Relaxed surfaces of RuCu (R-3m)

Miller indices refer to the conventional cell with roughly a = 2.6 Å, c = 25.0 Å. A slab's termination, or an adsorbate's site, needn't be the most stable one. Unless it was free, the lattice is the bulk crystal's, which may come from another functional.

A (0001) slab (4 Cu and 4 Ru atoms), relaxed in r2SCAN:
8
Lattice="2.6573 0 0 -1.3286 2.3013 0 0 0 29.1637" pbc="T T F"
Cu 0 0 7.238
Ru 1.329 0.767 9.362
Ru 0 0 11.412
Cu 1.329 0.767 13.582
Cu 0 1.534 15.582
Ru 0 0 17.752
Ru 0 1.534 19.802
Cu 0 0 21.926
